Relaxed structures from a DFT study of these cases:
- a Ga vacancy with added 3 H near the interface of amorphous SiO2 on amorphous InGaZnO4 (model 2)
- a Ga vacancy near the interface of amorphous SiO2 on amorphous InGaZnO4 (model 2)

They can include metastable forms and reference structures, such as a clean host or a free molecule. Learned potentials proposed many of the starting structures, and made any amorphous part.

A periodic cell (Ga19H3In20O150Si35Zn20, charge +1, net moment 1 μB), relaxed in r2SCAN:
247
Lattice="11 0 0 0 11 0 0 0 26.7144" pbc="T T T"
In 10.935 9.028 0.026
In 8.38 5.889 0.146
Zn 8.974 1.175 0.224
O 6.941 1.52 0.186
Zn 10.671 3.537 0.626
O 7.171 4.03 0.595
O 6.592 6.972 0.691
O 6.702 9.534 0.884
Zn 5.823 0.231 0.951
Ga 2.483 10.521 1.029
O 9.676 10.535 0.974
Zn 2.654 7.598 1.162
O 9.64 7.773 1.229
Zn 2.314 2.538 1.728
O 3.881 6.25 1.672
O 4.153 0.045 1.758
O 9.5 2.411 1.816
O 1.424 9.155 1.771
O 0.976 4.049 2.04
O 1.541 0.833 2.102
O 9.024 5.332 2.132
In 8.404 9.233 2.219
Zn 10.485 0.71 2.433
Zn 10.622 6.578 2.369
In 7.837 3.439 2.593
In 5.66 6.633 2.56
O 1.405 6.814 2.936
O 3.471 3.305 3.007
In 2.756 5.228 3.147
O 6.544 2.009 3.39
O 7.397 7.635 3.418
Ga 4.502 10.253 3.418
O 8.893 10.797 3.54
Ga 1.603 8.559 3.598
O 6.692 5.056 3.663
O 3.503 8.726 3.671
O 6.298 10.198 3.741
In 10.989 3.57 3.805
Ga 8.416 5.98 3.864
Zn 1.857 0.725 4.115
Zn 4.758 2.379 4.06
O 0.162 1.603 4.286
Ga 7.317 0.659 4.412
O 9.082 4.045 4.437
O 4.38 6.205 4.406
O 9.976 6.77 4.429
O 3.755 0.6 4.469
O 0.866 9.962 4.593
O 1.474 4.601 5.113
Zn 6.817 8.669 5.051
Zn 10.064 0.093 5.153
Ga 5.68 5.115 5.346
Ga 3.677 7.655 5.434
O 1.773 7.743 5.526
O 8.577 1.294 5.675
O 4.517 3.618 5.681
O 4.978 8.958 5.932
In 0.182 6.323 6.075
O 6.666 6.668 6.116
O 8.199 9.525 6.107
O 6.079 0.942 6.221
Ga 2.71 3.621 6.158
In 8.949 3.197 6.442
Ga 1.059 9.406 6.436
In 4.228 0.009 6.469
O 6.959 4.161 6.477
O 2.476 1.792 6.551
O 10.98 10.9 6.939
O 3.989 6.605 7.029
O 9.526 5.248 7.135
Zn 7.744 0.282 7.251
Zn 6.019 2.643 7.318
Ga 7.714 5.717 7.346
O 2.643 9.818 7.284
O 10.831 2.891 7.356
Zn 5.58 7.706 7.424
O 10.806 8.237 7.383
Ga 0.871 1.383 7.487
Ga 9.011 8.763 7.525
O 2.656 4.118 7.982
O 1.119 6.128 8.113
O 7.825 2.133 8.176
Zn 0.475 4.335 8.375
Ga 3.047 5.965 8.443
O 8.171 7.34 8.399
O 4.399 0.533 8.569
Zn 3.348 2.339 8.625
O 8.381 10.041 8.766
O 5.449 8.675 8.997
O 7.278 5.071 9.13
In 3.552 9.546 9.146
O 1.643 1.601 9.185
O 5.207 2.983 9.215
Ga 0.652 7.686 9.189
O 2.591 7.595 9.654
Ga 8.51 2.39 9.823
Ga 8.778 6.082 9.798
O 9.983 1.362 9.936
O 4.273 5.714 9.881
O 0.557 9.431 9.923
Zn 9.909 10.45 9.954
Ga 5.715 4.589 10.05
O 9.356 4.131 10.178
In 7.148 8.788 10.152
In 5.386 1.111 10.334
O 10.381 6.897 10.259
Ga 0.59 2.035 10.611
O 10.785 3.939 10.593
O 3.496 10.523 10.995
O 7.947 7.026 11.175
O 6.183 10.393 11.239
O 7.397 1.915 11.278
Ga 3.672 6.927 11.26
O 8.855 9.595 11.486
In 1.573 9.975 11.661
O 1.893 3.02 11.768
H 2.138 3.974 11.797
H 3.449 2.453 11.871
O 6.138 4.629 11.857
O 5.307 7.752 11.879
O 0.561 0.791 11.977
O 4.346 2.033 11.965
In 9.76 7.841 12.252
O 2.922 5.582 12.395
O 2.796 8.291 12.404
In 7.709 0.071 12.479
Zn 10.546 4.571 12.506
In 4.546 9.63 12.631
In 6.71 6.423 12.749
H 4.87 2.297 12.795
Zn 7.212 3.286 12.797
O 10.909 6.317 13.008
Zn 1.627 6.975 13.319
O 0.372 9.075 13.288
In 1.314 1.786 13.612
O 8.653 4.385 13.565
O 8.26 7.425 13.83
O 2.341 10.795 13.796
O 5.908 2.411 13.925
O 5.813 10.776 13.919
O 10.794 3.174 13.997
O 8.805 0.536 14.069
In 3.678 5.028 14.205
O 2.739 3.087 14.497
O 5.462 6.195 14.476
Si 1.157 9.892 14.471
Si 9.536 3.804 14.841
Si 5.709 1.109 14.876
O 0.162 0.038 15.085
O 2.385 6.429 15.176
Si 9.542 10.804 15.28
Si 8.294 7.928 15.373
O 9.244 9.223 15.404
O 4.256 1.261 15.623
O 4.187 8.246 15.639
O 1.63 8.91 15.647
O 8.565 2.852 15.695
Si 5.462 7.254 15.744
O 6.736 8.22 15.748
Si 3.412 2.589 15.897
O 10.158 4.834 15.947
O 6.707 1.081 16.146
Si 2.68 7.762 16.066
O 4.297 3.974 16.184
O 8.765 6.893 16.498
O 9.172 0.485 16.689
Si 8.095 1.677 16.7
O 2.301 2.332 17.004
O 5.326 6.281 17.033
Si 9.582 5.696 17.201
Si 4.925 4.787 17.488
O 2.64 7.591 17.654
O 6.179 3.963 17.991
O 0.476 0.925 18.249
O 8.023 2.23 18.209
O 8.624 4.815 18.152
O 10.692 6.325 18.191
Si 1.753 1.92 18.467
O 3.772 4.809 18.594
Si 7.606 3.705 18.711
O 1.286 3.265 19.219
Si 2.68 7.969 19.23
O 2.913 1.137 19.299
O 9.875 9.826 19.259
Si 10.792 0.158 19.509
O 3.128 9.496 19.483
Si 10.953 6.653 19.77
O 1.231 7.634 19.841
O 3.733 7.023 19.992
Si 3.872 5.427 20.106
O 9.886 1.218 20.345
O 7.482 3.761 20.311
Si 2.651 10.838 20.261
O 9.768 7.505 20.484
O 1.056 10.739 20.452
Si 1.269 4.033 20.647
O 0.19 5.244 20.553
Si 9.33 9.057 20.624
O 5.329 5.171 20.675
O 2.714 4.706 20.954
O 7.736 9.101 20.957
Si 6.497 4.387 21.443
O 3.336 0.04 21.697
Si 9.382 0.662 21.789
O 1.009 2.904 21.775
O 9.884 10.071 21.821
O 7.762 0.59 21.871
O 5.615 9.954 22.197
Si 7.211 10.07 22.178
O 5.797 3.196 22.28
O 7.249 5.452 22.356
O 10.013 1.605 22.929
Si 4.373 10.715 22.892
Si 0.451 2.321 23.171
O 9.554 5.004 23.439
O 8.732 7.427 23.369
O 4.945 1.063 23.581
Si 8.202 5.901 23.577
Si 5.285 2.633 23.686
O 7.798 9.781 23.666
O 1.345 1.256 24.022
O 3.697 9.817 24.052
O 3.899 3.343 24.204
O 0.455 3.526 24.229
O 0.876 6.042 24.267
Si 8.797 8.704 24.365
Si 10.727 4.923 24.52
O 6.435 2.934 24.798
O 3.196 7.317 24.757
O 10.246 9.187 24.811
O 7.528 5.694 24.999
Si 3.912 8.706 25.213
Si 2.011 6.388 25.364
O 5.514 8.471 25.36
Si 1.132 1.299 25.644
Si 3.402 3.533 25.73
O 8.071 8.274 25.776
O 2.683 4.967 25.906
O 10.197 4.942 26.075
O 10.713 1.87 26.183
O 1.428 10.827 26.231
O 2.321 2.369 26.27
Si 6.321 2.988 26.418
Si 6.63 8.323 26.499
O 1.271 7.184 26.561
O 4.699 3.211 26.696
O 3.429 9.126 26.698

A periodic cell (Ga19H3In20O150Si35Zn20, charge +2, net moment 2 μB), relaxed in r2SCAN:
247
Lattice="11 0 0 0 11 0 0 0 26.7144" pbc="T T T"
O 3.444 9.134 0.007
In 8.359 5.841 0.114
In 10.996 9.014 0.051
O 6.955 1.502 0.207
Zn 8.979 1.218 0.251
Zn 10.665 3.549 0.64
O 7.189 4.001 0.602
O 6.607 6.947 0.709
Zn 5.832 0.196 0.92
O 6.721 9.503 0.916
O 9.691 10.574 1.03
Ga 2.516 10.533 1.059
Zn 2.679 7.605 1.172
O 9.695 7.802 1.255
Zn 2.289 2.571 1.695
O 3.89 6.247 1.684
O 4.193 0.036 1.788
O 9.513 2.404 1.848
O 1.45 9.175 1.796
O 1.577 0.851 2.143
O 0.951 4.074 2.057
O 9.024 5.35 2.124
In 8.414 9.176 2.234
Zn 10.648 6.553 2.363
Zn 10.561 0.697 2.472
In 7.855 3.444 2.612
In 5.666 6.63 2.57
O 1.421 6.836 2.94
O 3.432 3.325 2.988
In 2.752 5.251 3.17
O 7.401 7.649 3.433
Ga 4.564 10.257 3.448
O 6.521 2.079 3.46
O 9.113 10.715 3.48
Ga 1.638 8.57 3.619
O 6.71 5.07 3.662
O 3.551 8.738 3.685
In 0.006 3.551 3.832
O 6.383 10.268 3.801
Ga 8.431 5.985 3.866
Zn 4.706 2.434 4.04
Zn 1.891 0.753 4.204
O 0.138 1.564 4.266
O 9.099 4.044 4.442
O 4.393 6.22 4.411
O 9.996 6.75 4.441
O 3.821 0.609 4.489
Ga 7.12 0.791 4.627
O 0.919 9.976 4.62
O 1.49 4.608 5.098
Zn 6.871 8.685 5.089
Zn 10.005 10.982 5.204
Ga 5.684 5.127 5.341
O 1.801 7.745 5.529
Ga 3.708 7.674 5.451
O 8.584 1.296 5.667
O 4.508 3.637 5.674
O 5.014 8.995 5.944
O 8.357 9.561 6.019
In 0.191 6.314 6.098
O 6.673 6.713 6.081
Ga 2.701 3.621 6.17
O 6.105 0.978 6.314
O 2.45 1.771 6.445
O 6.968 4.193 6.446
In 4.224 0.035 6.508
In 8.977 3.241 6.462
Ga 1.083 9.404 6.451
O 10.981 10.913 6.925
O 4.01 6.613 7.036
O 10.915 2.962 7.24
O 9.5 5.274 7.157
Ga 7.707 5.782 7.329
O 2.662 9.821 7.295
Zn 7.837 0.397 7.361
Zn 6.054 2.738 7.382
Zn 5.595 7.711 7.441
O 10.822 8.249 7.372
Ga 0.873 1.41 7.453
Ga 9.036 8.795 7.526
O 2.685 4.104 7.98
O 1.118 6.118 8.066
O 7.887 2.256 8.215
Ga 3.026 5.986 8.437
O 8.146 7.408 8.382
Zn 0.499 4.31 8.495
O 4.419 0.537 8.589
Zn 3.362 2.359 8.698
O 8.385 10.093 8.733
O 5.443 8.682 9.002
O 1.688 1.516 9.128
O 7.141 5.192 9.052
O 5.213 2.993 9.215
Ga 0.621 7.671 9.182
In 3.542 9.529 9.166
O 2.55 7.599 9.623
O 10.015 1.438 9.846
Ga 8.706 6.005 9.841
Ga 8.566 2.523 9.909
O 4.2 5.71 9.899
O 0.499 9.419 9.923
Ga 5.668 4.623 10.046
Zn 9.899 10.529 9.988
In 7.155 8.772 10.137
O 10.313 6.883 10.196
In 5.458 1.103 10.323
O 0.292 3.91 10.413
Ga 0.665 2.022 10.569
O 9.091 4.222 10.555
O 3.455 10.474 10.998
O 7.896 7.03 11.17
O 6.156 10.347 11.227
O 7.393 1.865 11.258
Ga 3.647 6.889 11.315
O 8.831 9.604 11.443
In 1.532 9.948 11.655
O 2.092 2.831 11.794
H 2.231 3.802 11.842
O 6.099 4.623 11.827
O 0.495 0.769 11.928
O 4.426 1.928 11.945
H 3.483 2.3 11.883
O 5.269 7.715 11.94
Zn 10.358 4.586 12.146
In 9.728 7.842 12.221
O 2.9 5.528 12.424
O 2.728 8.233 12.39
In 7.654 0.028 12.494
In 4.489 9.6 12.646
H 4.946 2.201 12.781
Zn 7.182 3.282 12.763
In 6.73 6.37 12.79
O 10.825 6.25 12.899
Zn 1.538 6.882 13.294
O 0.325 9.051 13.282
In 1.189 1.807 13.584
O 8.458 4.528 13.575
O 2.328 10.753 13.725
O 10.646 3.251 13.771
O 8.227 7.514 13.801
O 5.913 2.376 13.902
O 5.791 10.745 13.912
O 8.809 0.559 14.008
In 3.618 5.007 14.25
Si 1.143 9.881 14.435
O 2.638 3.056 14.526
O 5.433 6.155 14.478
Si 9.463 3.898 14.725
Si 5.702 1.091 14.867
O 0.166 0.074 15.01
O 2.316 6.429 15.163
Si 9.54 10.849 15.237
Si 8.272 7.974 15.358
O 9.204 9.284 15.398
O 4.247 1.251 15.602
O 8.552 2.891 15.602
O 4.152 8.223 15.59
O 1.602 8.927 15.637
Si 5.429 7.232 15.73
O 6.706 8.197 15.75
Si 3.366 2.552 15.894
O 10.139 4.864 15.866
Si 2.643 7.763 16.044
O 6.725 1.081 16.114
O 4.244 3.957 16.167
O 8.804 6.946 16.455
O 9.212 0.565 16.633
Si 8.108 1.734 16.637
O 2.294 2.281 17.029
O 5.264 6.271 17.024
Si 9.578 5.713 17.141
Si 4.884 4.769 17.474
O 2.622 7.597 17.632
O 6.145 3.949 17.959
O 8.572 4.862 18.071
O 8.041 2.276 18.15
O 10.687 6.292 18.165
O 0.465 0.891 18.269
Si 1.739 1.888 18.491
O 3.747 4.776 18.596
Si 7.59 3.737 18.661
O 1.268 3.237 19.229
Si 2.66 7.953 19.213
O 2.897 1.116 19.333
O 9.851 9.808 19.276
Si 10.777 0.131 19.528
O 3.11 9.476 19.488
Si 10.935 6.629 19.746
O 1.209 7.615 19.818
O 3.711 7.003 19.97
Si 3.853 5.409 20.102
O 7.48 3.799 20.264
Si 2.632 10.808 20.278
O 9.874 1.192 20.369
O 0.173 5.226 20.542
O 9.75 7.476 20.471
O 1.037 10.708 20.476
Si 1.254 4.018 20.648
Si 9.316 9.027 20.634
O 5.309 5.169 20.683
O 2.698 4.691 20.959
O 7.725 9.065 20.987
Si 6.514 4.412 21.418
O 3.318 0.003 21.717
Si 9.378 0.631 21.812
O 0.994 2.899 21.79
O 9.871 10.035 21.843
O 7.758 0.561 21.906
O 5.608 9.929 22.222
Si 7.204 10.042 22.2
O 5.853 3.222 22.291
O 7.284 5.49 22.313
Si 4.372 10.711 22.898
O 10.015 1.572 22.955
Si 0.446 2.304 23.18
O 9.561 4.983 23.442
O 8.805 7.419 23.412
O 4.95 1.074 23.555
Si 8.22 5.901 23.558
Si 5.312 2.637 23.674
O 7.778 9.746 23.697
O 1.347 1.244 24.042
O 3.711 9.838 24.092
O 3.928 3.35 24.209
O 0.454 3.506 24.252
O 0.883 6.032 24.288
Si 8.804 8.704 24.395
Si 10.733 4.909 24.523
O 6.453 2.904 24.809
O 3.202 7.325 24.778
O 10.226 9.253 24.88
O 7.511 5.684 24.967
Si 3.923 8.713 25.231
Si 2.026 6.381 25.375
O 5.524 8.465 25.39
Si 1.138 1.299 25.658
Si 3.422 3.532 25.729
O 8.088 8.239 25.805
O 2.703 4.965 25.919
O 10.194 4.937 26.08
O 10.724 1.868 26.22
O 2.331 2.372 26.28
O 1.435 10.834 26.274
Si 6.328 2.965 26.422
Si 6.644 8.297 26.516
O 1.288 7.179 26.58
O 4.712 3.197 26.707

A periodic cell (Ga19H3In20O150Si35Zn20, charge +1, net moment 1 μB), relaxed in r2SCAN:
247
Lattice="11 0 0 0 11 0 0 0 26.7144" pbc="T T T"
In 8.344 5.77 0.062
In 0.018 9.052 0.1
O 3.475 9.119 0.073
O 6.981 1.455 0.201
Zn 9.015 1.221 0.256
Zn 10.715 3.562 0.637
O 7.225 3.953 0.564
O 6.634 6.905 0.716
O 6.793 9.484 0.917
Zn 5.876 0.162 0.97
Ga 2.546 10.543 1.12
O 9.736 10.613 1.077
Zn 2.675 7.597 1.219
O 9.752 7.895 1.347
Zn 2.343 2.576 1.735
O 3.936 6.265 1.699
O 4.231 0.039 1.826
O 9.545 2.434 1.819
O 1.472 9.192 1.84
O 1.013 4.087 2.042
O 9.065 5.375 2.073
O 1.624 0.871 2.197
In 8.452 9.244 2.303
Zn 10.696 6.595 2.373
Zn 10.577 0.755 2.502
In 7.896 3.462 2.606
In 5.706 6.669 2.592
O 3.512 3.342 2.995
O 1.482 6.858 2.956
In 2.82 5.268 3.2
O 6.598 2.056 3.426
O 7.456 7.665 3.447
Ga 4.598 10.276 3.5
O 6.754 5.093 3.639
O 9.034 10.855 3.553
Ga 1.654 8.6 3.668
O 3.566 8.77 3.734
In 0.068 3.625 3.832
Ga 8.492 6.005 3.837
O 6.423 10.244 3.781
Zn 4.793 2.426 4.049
O 0.143 1.626 4.241
Zn 1.932 0.856 4.348
O 9.144 4.076 4.406
O 4.435 6.257 4.426
O 10.068 6.756 4.42
O 3.891 0.633 4.536
Ga 7.301 0.755 4.541
O 0.924 10.03 4.653
O 1.544 4.654 5.106
Zn 6.917 8.692 5.13
Zn 10.06 0.031 5.237
Ga 5.736 5.158 5.328
Ga 3.747 7.72 5.479
O 1.825 7.792 5.56
O 8.667 1.359 5.695
O 4.571 3.654 5.653
O 5.07 9.026 5.978
O 8.427 9.6 6.007
In 0.248 6.343 6.136
O 6.669 6.776 6.076
O 2.321 1.832 6.246
Ga 2.764 3.643 6.187
O 6.207 1.013 6.258
O 7.044 4.252 6.393
In 9.052 3.302 6.466
Ga 1.137 9.491 6.492
In 4.353 0.061 6.553
O 0.024 0.008 6.96
O 9.547 5.349 7.048
O 4.008 6.668 7.052
Zn 6.087 2.792 7.288
Ga 7.775 5.866 7.263
O 2.726 9.904 7.296
Zn 7.865 0.5 7.372
O 10.898 8.349 7.431
Ga 0.924 1.532 7.463
O 10.886 3.046 7.497
Zn 5.608 7.728 7.51
Ga 9.095 8.896 7.545
O 2.78 4.128 7.953
O 7.992 2.35 8.185
O 1.065 6.117 8.174
O 8.248 7.473 8.318
Ga 2.969 5.986 8.392
O 4.537 0.546 8.609
O 8.412 10.192 8.744
Zn 0.217 4.445 8.855
O 7.135 5.377 8.959
O 1.736 1.49 9.127
Zn 3.334 2.642 9.121
O 5.311 3.114 9.058
O 5.473 8.73 9.057
Ga 0.653 7.809 9.223
In 3.591 9.677 9.203
O 2.569 7.735 9.553
Ga 8.678 6.213 9.805
Ga 8.609 2.755 9.871
Ga 5.68 4.742 9.888
O 4.119 5.736 9.866
O 0.535 9.584 9.987
Zn 9.907 10.625 9.973
O 9.981 1.55 10.221
O 9.385 4.45 10.168
In 5.533 1.271 10.317
O 10.331 7.069 10.253
In 7.097 9.001 10.274
Ga 0.722 2.082 10.544
O 0.954 3.898 10.694
O 7.374 2.113 11.118
O 3.823 2.258 11.114
O 3.486 10.453 11.113
Ga 3.6 7.019 11.17
O 7.875 7.214 11.162
O 6.189 10.572 11.383
H 3.274 1.53 11.452
O 8.845 9.802 11.494
O 6.219 4.782 11.598
H 2.363 4.807 11.698
Zn 10.578 4.731 11.848
In 1.557 10.012 11.752
O 5.196 7.771 11.895
O 1.078 1.101 12.054
O 2.719 5.533 12.259
In 9.655 7.975 12.254
O 2.594 8.126 12.331
In 7.84 0.437 12.435
H 4.22 3.084 12.61
In 6.702 6.424 12.774
In 4.427 9.557 12.803
Zn 6.597 3.385 12.904
O 10.667 6.294 12.913
Zn 1.387 6.919 13.269
O 0.253 9.148 13.329
O 4.643 3.451 13.416
O 6.516 1.57 13.637
O 10.209 3.517 13.576
O 7.891 4.755 13.71
O 9.415 0.718 13.809
In 0.463 1.89 13.834
O 8.143 7.652 13.82
O 2.519 10.373 13.816
In 3.559 4.965 14.167
O 5.622 10.273 14.3
O 5.286 6.274 14.39
Si 1.22 9.766 14.515
O 2.14 2.881 14.593
Si 9.063 4.105 14.616
Si 5.75 0.779 14.854
O 2.251 6.34 15.064
O 0.344 0.01 15.185
Si 9.668 10.945 15.212
O 4.303 1.366 15.318
O 8.934 9.541 15.334
O 8.288 2.938 15.444
Si 8.171 8.113 15.369
Si 3.193 2.432 15.742
Si 5.327 7.182 15.746
O 4.03 8.157 15.733
O 1.429 8.716 15.71
O 9.82 4.949 15.801
O 6.636 8.085 15.895
O 3.946 3.895 16.126
Si 2.538 7.601 16.072
O 6.709 0.955 16.175
O 9.309 0.806 16.508
O 8.966 7.248 16.463
Si 8.037 1.801 16.554
O 2.383 1.956 17.037
O 5.144 6.11 16.956
Si 9.372 5.825 17.097
Si 4.686 4.633 17.406
O 2.465 7.341 17.65
O 5.932 3.761 17.882
O 8.156 5.098 17.887
O 8.07 2.422 18.041
O 10.508 6.109 18.211
O 0.465 0.706 18.307
Si 1.754 1.702 18.486
Si 7.417 3.812 18.533
O 3.638 4.693 18.61
O 1.272 3.082 19.18
Si 2.53 7.795 19.206
O 9.816 9.665 19.326
O 2.872 0.966 19.41
O 2.979 9.327 19.431
Si 10.755 10.985 19.572
Si 10.823 6.463 19.769
O 1.085 7.464 19.826
O 3.595 6.9 20.006
O 7.402 3.859 20.144
Si 3.774 5.31 20.112
Si 2.582 10.638 20.304
O 9.845 1.059 20.388
O 0.11 5.046 20.524
O 9.666 7.327 20.528
O 0.992 10.563 20.547
Si 1.217 3.855 20.605
O 5.23 5.13 20.714
Si 9.275 8.894 20.689
O 2.637 4.556 20.966
O 7.687 8.962 21.051
Si 6.498 4.413 21.376
O 0.966 2.727 21.741
O 3.292 10.779 21.733
Si 9.367 0.52 21.845
O 7.747 0.469 21.945
O 9.838 9.915 21.887
O 7.313 5.485 22.244
O 5.912 3.204 22.279
O 5.606 9.834 22.306
Si 7.197 9.954 22.265
Si 4.359 10.641 22.926
O 10.016 1.462 22.981
Si 0.444 2.216 23.173
O 9.589 4.964 23.397
O 8.835 7.386 23.413
O 4.907 1.067 23.457
Si 8.237 5.867 23.513
Si 5.327 2.608 23.642
O 7.786 9.686 23.762
O 1.366 1.195 24.057
O 3.963 3.346 24.198
O 0.469 3.474 24.177
O 3.729 9.848 24.186
O 0.916 6.002 24.299
Si 8.843 8.649 24.425
Si 10.758 4.877 24.483
O 6.467 2.814 24.789
O 3.219 7.322 24.824
O 7.506 5.616 24.905
O 10.254 9.215 24.911
Si 3.951 8.698 25.301
Si 2.04 6.367 25.405
O 5.554 8.446 25.433
Si 1.175 1.284 25.676
Si 3.455 3.517 25.722
O 8.133 8.133 25.824
O 2.733 4.947 25.925
O 10.199 4.898 26.033
O 10.762 1.874 26.209
O 2.368 2.359 26.272
O 1.47 10.831 26.319
Si 6.354 2.908 26.403
Si 6.692 8.264 26.543
O 1.294 7.159 26.609
O 4.746 3.173 26.693

A periodic cell (Ga19H3In20O150Si35Zn20), relaxed in r2SCAN:
247
Lattice="11 0 0 0 11 0 0 0 26.7144" pbc="T T T"
In 8.377 5.765 0.085
In 10.99 9.044 0.088
Zn 9.019 1.17 0.25
O 6.979 1.437 0.164
O 3.52 9.063 0.153
O 7.245 3.936 0.531
Zn 10.722 3.526 0.635
O 6.693 6.899 0.736
O 6.807 9.479 0.916
Zn 5.896 0.161 1.001
O 9.742 10.562 1.011
Ga 2.543 10.527 1.117
Zn 2.657 7.571 1.25
O 9.732 7.838 1.323
Zn 2.352 2.562 1.749
O 3.951 6.25 1.698
O 4.225 0.054 1.805
O 9.531 2.419 1.799
O 1.443 9.183 1.825
O 1.013 4.079 2.037
O 9.06 5.341 2.092
O 1.62 0.858 2.163
In 8.491 9.256 2.295
Zn 10.694 6.571 2.369
Zn 10.557 0.747 2.465
In 7.89 3.452 2.603
In 5.715 6.675 2.594
O 3.536 3.344 2.98
O 1.482 6.842 2.951
In 2.831 5.257 3.207
O 6.592 2.029 3.387
O 7.458 7.661 3.455
Ga 4.56 10.28 3.479
O 6.739 5.086 3.647
O 8.932 10.858 3.564
Ga 1.618 8.596 3.653
O 3.526 8.774 3.717
In 0.056 3.629 3.826
Ga 8.48 5.998 3.845
O 6.363 10.221 3.764
Zn 4.81 2.422 4.05
Zn 1.915 0.828 4.255
O 0.175 1.655 4.266
O 9.138 4.089 4.415
O 4.427 6.279 4.419
O 10.059 6.762 4.413
O 3.848 0.648 4.494
Ga 7.356 0.705 4.462
O 0.905 10.027 4.625
O 1.537 4.649 5.106
Zn 6.869 8.709 5.111
Zn 10.08 0.142 5.176
Ga 5.715 5.172 5.337
Ga 3.71 7.739 5.458
O 4.54 3.677 5.637
O 1.783 7.791 5.554
O 8.635 1.403 5.68
O 5.012 9.045 5.978
In 0.198 6.349 6.137
O 6.645 6.778 6.101
O 8.285 9.613 6.094
O 6.162 1.004 6.229
Ga 2.748 3.632 6.176
O 2.401 1.805 6.331
O 7.019 4.257 6.402
In 4.279 0.116 6.52
In 9.047 3.309 6.472
Ga 1.077 9.485 6.467
O 3.999 6.674 7.021
O 10.984 10.985 6.952
O 9.496 5.362 7.08
Zn 7.848 0.447 7.297
Zn 6.126 2.738 7.255
Ga 7.707 5.841 7.315
O 2.671 9.906 7.274
Ga 0.916 1.474 7.439
O 10.935 3.037 7.416
O 10.832 8.335 7.429
Zn 5.582 7.773 7.484
Ga 9.023 8.867 7.562
O 2.696 4.151 7.963
O 1.085 6.161 8.138
O 8.018 2.319 8.167
Ga 2.986 6.045 8.378
O 8.174 7.454 8.386
O 4.471 0.557 8.597
Zn 0.615 4.324 8.704
O 8.359 10.171 8.772
Zn 3.328 2.575 9.01
O 5.324 3.082 8.979
O 7.09 5.313 9.031
O 1.696 1.469 9.124
O 5.399 8.68 9.092
Ga 0.61 7.794 9.208
In 3.546 9.691 9.165
O 2.548 7.749 9.558
O 4.141 5.775 9.835
Ga 8.671 6.112 9.824
Ga 8.598 2.707 9.854
Ga 5.606 4.646 9.937
O 0.472 9.549 10.012
Zn 9.839 10.601 9.997
O 9.97 1.516 10.178
O 10.31 7.006 10.234
In 7.092 8.933 10.221
In 5.395 1.247 10.353
O 9.186 4.38 10.425
Ga 0.685 2.076 10.536
O 0.93 3.896 10.621
O 3.903 2.569 10.936
O 7.336 2.046 11.1
Ga 3.652 7.077 11.13
O 3.479 10.518 11.072
O 7.855 7.138 11.163
O 6.102 10.518 11.34
O 8.761 9.735 11.496
H 3.376 2.538 11.746
H 2.525 4.864 11.683
In 1.55 10.088 11.707
O 5.907 4.713 11.763
Zn 10.575 4.71 11.819
O 5.227 7.771 11.949
O 0.979 1.123 12.074
O 2.807 5.628 12.225
In 9.652 7.93 12.207
O 2.65 8.209 12.311
In 7.64 0.327 12.46
Zn 6.957 3.35 12.627
In 6.715 6.379 12.753
In 4.399 9.588 12.761
O 10.722 6.28 12.882
Zn 1.405 7 13.2
O 0.26 9.106 13.248
O 2.915 3.141 13.361
O 6.203 1.814 13.511
O 10.379 3.461 13.611
O 8.069 4.691 13.562
H 3.519 2.446 13.678
O 8.171 7.56 13.814
O 2.438 10.479 13.796
O 9.029 0.683 13.853
In 0.877 2.029 13.884
In 3.564 4.974 14.111
O 5.602 10.445 14.208
O 5.313 6.129 14.401
Si 1.136 9.81 14.45
Si 9.195 4.073 14.575
Si 5.644 0.956 14.772
O 0.192 0.021 15.043
O 2.242 6.356 15.021
O 4.162 1.526 15.208
Si 9.539 10.939 15.163
Si 8.166 8.068 15.344
O 8.967 9.458 15.343
O 8.353 2.977 15.439
O 4.026 8.162 15.553
O 1.418 8.765 15.643
O 1.665 2.521 15.655
Si 5.307 7.174 15.678
O 9.865 4.99 15.759
O 6.594 8.105 15.769
Si 2.531 7.65 15.981
O 6.605 1.131 16.075
Si 3.168 2.411 16.134
O 3.905 3.955 16.129
O 9.194 0.737 16.515
Si 8.008 1.829 16.509
O 8.852 7.201 16.503
O 5.112 6.191 16.951
Si 9.394 5.806 17.081
Si 4.669 4.711 17.409
O 3.14 1.914 17.648
O 2.54 7.456 17.573
O 5.929 3.847 17.848
O 8.234 5.038 17.909
O 7.995 2.394 18.02
O 10.549 6.144 18.162
O 0.739 0.759 18.4
Si 7.405 3.802 18.525
O 3.646 4.783 18.63
Si 2.01 1.74 18.787
Si 2.578 7.881 19.138
O 1.403 3.158 19.263
O 9.856 9.754 19.263
O 2.991 9.421 19.396
Si 10.855 0.022 19.562
Si 10.86 6.526 19.714
O 1.138 7.507 19.743
O 2.898 1.04 19.948
O 3.657 7.014 19.952
O 7.365 3.84 20.133
Si 3.808 5.426 20.121
O 9.948 1.118 20.36
O 0.137 5.128 20.506
O 9.705 7.409 20.451
Si 2.571 10.554 20.493
Si 9.298 8.971 20.621
O 0.974 10.459 20.604
Si 1.27 3.971 20.661
O 5.269 5.231 20.706
O 2.669 4.722 21.014
O 7.71 9.032 20.99
Si 6.494 4.436 21.37
Si 9.411 0.579 21.804
O 1.006 2.851 21.794
O 9.841 9.967 21.843
O 7.788 0.528 21.898
O 3.216 10.421 21.938
O 7.353 5.463 22.24
Si 7.256 10.006 22.242
O 5.856 3.249 22.256
O 5.667 9.87 22.337
O 10.051 1.513 22.949
Si 4.396 10.595 23.009
Si 0.473 2.264 23.196
O 4.84 1.106 23.353
O 9.625 4.988 23.405
O 8.808 7.4 23.372
Si 8.259 5.871 23.517
Si 5.289 2.625 23.616
O 7.862 9.736 23.729
O 1.389 1.217 24.047
O 3.942 3.366 24.193
O 0.481 3.488 24.233
O 0.94 6.014 24.295
Si 8.878 8.655 24.399
O 3.873 9.913 24.366
Si 10.779 4.9 24.509
O 6.445 2.792 24.754
O 3.22 7.352 24.822
O 7.543 5.618 24.912
O 10.316 9.154 24.855
Si 2.054 6.384 25.411
Si 3.998 8.67 25.382
O 5.586 8.35 25.459
Si 1.204 1.275 25.675
Si 3.46 3.529 25.729
O 8.162 8.163 25.8
O 2.752 4.966 25.928
O 10.226 4.912 26.055
O 10.784 1.846 26.206
O 2.378 2.37 26.269
O 1.528 10.815 26.279
Si 6.365 2.895 26.377
O 1.299 7.157 26.611
Si 6.739 8.253 26.557
O 4.761 3.181 26.676
